Relaxed structures: Cu(001) on Al2O3(0001) (corundum structure)

The metal film is strained to fit the substrate, and the learned potential PET-MAD placed it. DFT then relaxed the substrate's upper half and the film's two nearest planes, with the rest of the film rigid.

The substrate's slab alone (24 Al and 36 O atoms), relaxed in r2SCAN+rVV10:
60
Lattice="4.7521 0 0 2.3761 12.3463 0 0 0 25.6799" pbc="T T F"
Al 4.75 2.741 5.5
Al 2.374 6.857 5.5
Al 4.75 10.972 5.5
O 1.569 0.101 5.658
O 3.876 1.307 5.658
O 1.678 2.702 5.659
O 3.945 4.216 5.658
O 1.5 5.422 5.658
O 4.054 6.817 5.659
O 6.321 8.332 5.658
O 3.876 9.537 5.658
O 6.43 10.933 5.659
Al 2.374 4.114 6.536
Al 4.75 8.229 6.536
Al 7.127 12.344 6.536
Al 2.375 1.37 6.803
Al 4.751 5.486 6.803
Al 2.375 9.601 6.803
O 0.735 1.281 7.804
O 3.118 2.836 7.804
O 0.897 4.111 7.804
O 3.111 5.396 7.804
O 5.494 6.952 7.804
O 3.273 8.226 7.804
O 5.487 9.512 7.804
O 3.118 11.067 7.804
O 5.649 12.342 7.804
Al 4.752 2.744 8.661
Al 2.376 6.859 8.661
Al 4.752 10.975 8.661
Al 0 -0.001 9.115
Al 2.376 4.115 9.115
Al 4.752 8.23 9.115
O 4.017 1.46 9.988
O 1.478 2.749 9.988
O 4.007 4.021 9.988
O 1.641 5.575 9.988
O 3.854 6.864 9.988
O 1.631 8.136 9.988
O 4.017 9.69 9.988
O 6.23 10.979 9.988
O 4.007 12.252 9.988
Al 2.375 1.371 10.989
Al 4.751 5.486 10.989
Al 2.375 9.602 10.989
Al 4.751 2.743 11.26
Al 2.375 6.858 11.26
Al 4.751 10.973 11.26
O 3.071 0.039 12.133
O 0.874 1.434 12.133
O 3.18 2.639 12.133
O 5.447 4.155 12.133
O 3.25 5.549 12.133
O 5.556 6.754 12.133
O 3.071 8.27 12.133
O 5.626 9.665 12.133
O 3.18 10.87 12.133
Al 4.751 -0.001 12.28
Al 2.375 4.114 12.28
Al 4.751 8.23 12.28

The strained film alone (40 Cu atoms), relaxed in r2SCAN+rVV10:
40
Lattice="4.7521 0 0 2.3761 12.3463 0 0 0 25.6799" pbc="T T F"
Cu 1.243 0.432 14.265
Cu 3.619 0.432 14.265
Cu 1.243 2.901 14.265
Cu 3.619 2.901 14.265
Cu 1.243 5.371 14.265
Cu 3.619 5.371 14.265
Cu 3.619 7.84 14.265
Cu 5.995 7.84 14.265
Cu 3.619 10.309 14.265
Cu 5.995 10.309 14.265
Cu 2.43 1.667 16.09
Cu 4.806 1.667 16.09
Cu 2.43 4.136 16.09
Cu 4.806 4.136 16.09
Cu 2.43 6.605 16.09
Cu 4.806 6.605 16.09
Cu 2.43 9.074 16.09
Cu 4.806 9.074 16.09
Cu 2.43 11.544 16.09
Cu 4.806 11.544 16.09
Cu 1.241 0.433 17.971
Cu 3.617 0.433 17.971
Cu 1.241 2.902 17.971
Cu 3.617 2.902 17.971
Cu 1.241 5.372 17.971
Cu 3.617 5.372 17.971
Cu 3.617 7.841 17.971
Cu 5.993 7.841 17.971
Cu 3.617 10.31 17.971
Cu 5.993 10.31 17.971
Cu 2.429 1.668 19.752
Cu 4.805 1.668 19.752
Cu 2.429 4.137 19.752
Cu 4.805 4.137 19.752
Cu 2.429 6.606 19.752
Cu 4.805 6.606 19.752
Cu 2.429 9.075 19.752
Cu 4.805 9.075 19.752
Cu 2.429 11.545 19.752
Cu 4.805 11.545 19.752
